Relaxed structures: P-421m BaTe3(100) on Fd-3m Si(111)

3 cells of BaTe3(100) on 8 of Si(111), with [010] along [10-1]; the film is strained by +0.2% and −3.6% in the plane and +2.3% along its normal. The learned potential PET-MAD placed the film on the substrate, for up to three pairs of terminations. DFT then relaxed up to 6 Å on each side of the interface, with the rest of the substrate held and the rest of the film rigid, and the same atoms of each slab alone.

The interface (18 Ba, 8 H, 128 Si and 54 Te atoms), relaxed in r2SCAN+rVV10:
208
Lattice="7.6806 0 0 0 13.3032 0 0 0 64" pbc="T T F"
H 0.012 0.006 6.953
H 3.852 0.006 6.953
H 1.932 3.332 6.953
H 5.772 3.332 6.953
H 0.012 6.657 6.953
H 3.852 6.657 6.953
H 1.932 9.983 6.953
H 5.772 9.983 6.953
Si 0.009 0.004 8.447
Si 3.849 0.004 8.447
Si 1.929 3.33 8.447
Si 5.769 3.33 8.447
Si 0.009 6.655 8.447
Si 3.849 6.655 8.447
Si 1.929 9.981 8.447
Si 5.769 9.981 8.447
Si 1.928 1.111 9.203
Si 5.768 1.111 9.203
Si 0.008 4.437 9.203
Si 3.848 4.437 9.203
Si 1.928 7.763 9.203
Si 5.768 7.763 9.203
Si 0.008 11.088 9.203
Si 3.848 11.088 9.203
Si 1.929 1.112 11.552
Si 5.77 1.112 11.552
Si 0.009 4.438 11.552
Si 3.85 4.438 11.552
Si 1.929 7.764 11.552
Si 5.77 7.764 11.552
Si 0.009 11.09 11.552
Si 3.85 11.09 11.552
Si 0.01 2.22 12.331
Si 3.85 2.22 12.331
Si 1.93 5.546 12.331
Si 5.77 5.546 12.331
Si 0.01 8.872 12.331
Si 3.85 8.872 12.331
Si 1.93 12.198 12.331
Si 5.77 12.198 12.331
Si 0 2.217 14.678
Si 3.84 2.217 14.678
Si 1.92 5.543 14.678
Si 5.76 5.543 14.678
Si 0 8.869 14.678
Si 3.84 8.869 14.678
Si 1.92 12.195 14.678
Si 5.76 12.195 14.678
Si 0 0 15.462
Si 3.84 0 15.462
Si 1.92 3.326 15.462
Si 5.76 3.326 15.462
Si 0 6.652 15.462
Si 3.84 6.652 15.462
Si 1.92 9.977 15.462
Si 5.76 9.977 15.462
Si 0 0 17.814
Si 3.84 0 17.814
Si 1.92 3.326 17.814
Si 5.76 3.326 17.814
Si 0 6.652 17.814
Si 3.84 6.652 17.814
Si 1.92 9.977 17.814
Si 5.76 9.977 17.814
Si 1.92 1.109 18.598
Si 5.76 1.109 18.598
Si 0 4.434 18.598
Si 3.84 4.434 18.598
Si 1.92 7.76 18.598
Si 5.76 7.76 18.598
Si 0 11.086 18.598
Si 3.84 11.086 18.598
Si 1.92 1.109 20.949
Si 5.76 1.109 20.949
Si 0 4.434 20.949
Si 3.84 4.434 20.949
Si 1.92 7.76 20.949
Si 5.76 7.76 20.949
Si 0 11.086 20.949
Si 3.84 11.086 20.949
Si 0 2.217 21.733
Si 3.84 2.217 21.733
Si 1.92 5.543 21.733
Si 5.76 5.543 21.733
Si 0 8.869 21.733
Si 3.84 8.869 21.733
Si 1.92 12.195 21.733
Si 5.76 12.195 21.733
Si 0 2.217 24.085
Si 3.84 2.217 24.085
Si 1.92 5.543 24.085
Si 5.76 5.543 24.085
Si 0 8.869 24.085
Si 3.84 8.869 24.085
Si 1.92 12.195 24.085
Si 5.76 12.195 24.085
Si 0 0 24.869
Si 3.84 0 24.869
Si 1.92 3.326 24.869
Si 5.76 3.326 24.869
Si 0 6.652 24.869
Si 3.84 6.652 24.869
Si 1.92 9.977 24.869
Si 5.76 9.977 24.869
Si 3.85 0.018 27.227
Si 7.678 0.003 27.241
Si 5.754 3.286 27.214
Si 1.907 3.355 27.222
Si 3.872 6.638 27.222
Si 7.649 6.621 27.218
Si 1.916 9.979 27.233
Si 5.754 9.982 27.237
Si 1.906 7.725 27.914
Si 1.917 1.144 27.982
Si 3.86 4.424 27.99
Si 7.635 4.408 28.034
Si 3.836 11.113 28.009
Si 7.67 11.082 28.041
Si 5.769 1.095 28.08
Si 5.78 7.774 28.06
Si 2.016 1.189 30.338
Si 3.955 4.406 30.323
Si 1.965 7.73 30.26
Si 7.535 4.458 30.409
Si 3.934 11.16 30.355
Si 7.56 11.187 30.449
Si 5.706 1.018 30.479
Si 5.748 7.644 30.483
Si 0.015 8.888 30.767
Si 1.927 5.454 30.9
Si 7.671 2.173 31.042
Si 3.829 8.916 31.013
Si 1.922 12.238 30.985
Si 3.878 2.266 31.298
Si 5.697 5.511 31.515
Si 5.705 12.199 31.541
Te 2.932 9.058 33.339
Te 2.038 4.857 33.352
Te 1.913 12.681 33.501
Te 0.395 1.881 33.866
Ba 3.93 2.25 34.706
Te 0.333 6.564 35.052
Ba 4.415 6.585 35.111
Ba 4.737 11.239 35.24
Te 0.411 10.523 35.369
Te 6.791 4.194 36.036
Te 6.573 0.738 36.169
Te 6.543 8.7 36.754
Te 2.727 4.356 37.322
Te 2.746 8.889 37.348
Te 2.71 13.288 37.357
Ba 0.434 2.196 38.969
Te 4.275 2.706 38.992
Ba 0.434 6.63 38.969
Te 4.275 7.141 38.992
Ba 0.434 11.065 38.969
Te 4.275 11.575 38.992
Te 5.846 4.414 40.609
Te 5.846 8.848 40.609
Te 5.846 13.283 40.609
Te 1.976 4.417 41.423
Te 1.976 8.851 41.423
Te 1.976 13.286 41.423
Ba 4.283 2.181 43.044
Ba 4.283 6.616 43.044
Ba 4.283 11.05 43.044
Te 0.442 1.663 43.073
Te 0.442 6.098 43.073
Te 0.442 10.532 43.073
Te 6.549 4.392 44.687
Te 6.549 8.826 44.687
Te 6.549 13.261 44.687
Te 2.735 4.393 45.501
Te 2.735 8.828 45.501
Te 2.735 13.262 45.501
Ba 0.434 2.196 47.12
Te 4.275 2.706 47.143
Ba 0.434 6.63 47.12
Te 4.275 7.141 47.143
Ba 0.434 11.065 47.12
Te 4.275 11.575 47.143
Te 5.846 4.414 48.76
Te 5.846 8.848 48.76
Te 5.846 13.283 48.76
Te 1.976 4.417 49.574
Te 1.976 8.851 49.574
Te 1.976 13.286 49.574
Te 0.442 1.663 51.224
Ba 4.283 2.181 51.195
Te 0.442 6.098 51.224
Ba 4.283 6.616 51.195
Te 0.442 10.532 51.224
Ba 4.283 11.05 51.195
Te 6.545 4.4 52.81
Te 6.545 8.835 52.81
Te 6.545 13.269 52.81
Te 2.905 4.357 53.837
Te 2.905 8.791 53.837
Te 2.905 13.225 53.837
Ba 0.413 2.185 54.997
Ba 0.413 6.619 54.997
Ba 0.413 11.053 54.997
Te 4.536 2.645 55.527
Te 4.536 7.08 55.527
Te 4.536 11.514 55.527
Te 6.139 4.411 57.002
Te 6.139 8.846 57.002
Te 6.139 13.28 57.002

The strained slab of P-421m BaTe3(100) alone (18 Ba and 54 Te atoms), relaxed in r2SCAN+rVV10:
72
Lattice="7.6806 0 0 0 13.3032 0 0 0 38.4" pbc="T T F"
Te 2.216 4.408 7.315
Te 2.217 8.844 7.315
Te 2.218 13.278 7.314
Te 0.66 1.754 8.803
Te 0.659 6.188 8.803
Te 0.66 10.624 8.803
Ba 4.211 2.2 9.301
Ba 4.21 6.635 9.3
Ba 4.211 11.07 9.301
Te 6.714 0.038 10.46
Te 6.714 4.473 10.46
Te 6.715 8.906 10.46
Te 2.68 4.42 11.504
Te 2.68 8.854 11.504
Te 2.68 13.289 11.504
Ba 0.391 2.216 13.07
Te 4.232 2.726 13.093
Ba 0.391 6.65 13.07
Te 4.232 7.16 13.093
Ba 0.391 11.085 13.07
Te 4.232 11.595 13.093
Te 5.803 -0.001 14.711
Te 5.803 4.433 14.711
Te 5.803 8.868 14.711
Te 1.933 0.002 15.525
Te 1.933 4.436 15.525
Te 1.933 8.871 15.525
Ba 4.239 2.201 17.146
Ba 4.239 6.635 17.146
Ba 4.239 11.069 17.146
Te 0.398 1.683 17.175
Te 0.398 6.117 17.175
Te 0.398 10.552 17.175
Te 6.506 4.411 18.788
Te 6.506 8.846 18.788
Te 6.506 13.28 18.788
Te 2.692 4.413 19.602
Te 2.692 8.847 19.602
Te 2.692 13.282 19.602
Ba 0.391 2.216 21.221
Te 4.232 2.726 21.244
Ba 0.391 6.65 21.221
Te 4.232 7.16 21.244
Ba 0.391 11.085 21.221
Te 4.232 11.595 21.244
Te 5.803 -0.001 22.862
Te 5.803 4.433 22.862
Te 5.803 8.868 22.862
Te 1.933 0.002 23.676
Te 1.933 4.436 23.676
Te 1.933 8.871 23.676
Te 0.398 1.683 25.326
Ba 4.239 2.201 25.297
Te 0.398 6.117 25.326
Ba 4.239 6.635 25.297
Te 0.398 10.552 25.326
Ba 4.239 11.069 25.297
Te 6.502 4.42 26.912
Te 6.502 8.854 26.912
Te 6.502 13.289 26.912
Te 2.862 4.376 27.939
Te 2.862 8.811 27.939
Te 2.862 13.245 27.939
Ba 0.369 2.204 29.099
Ba 0.369 6.639 29.099
Ba 0.369 11.073 29.099
Te 4.493 2.665 29.628
Te 4.493 7.099 29.628
Te 4.493 11.534 29.628
Te 6.096 4.431 31.103
Te 6.096 8.865 31.103
Te 6.096 13.3 31.103
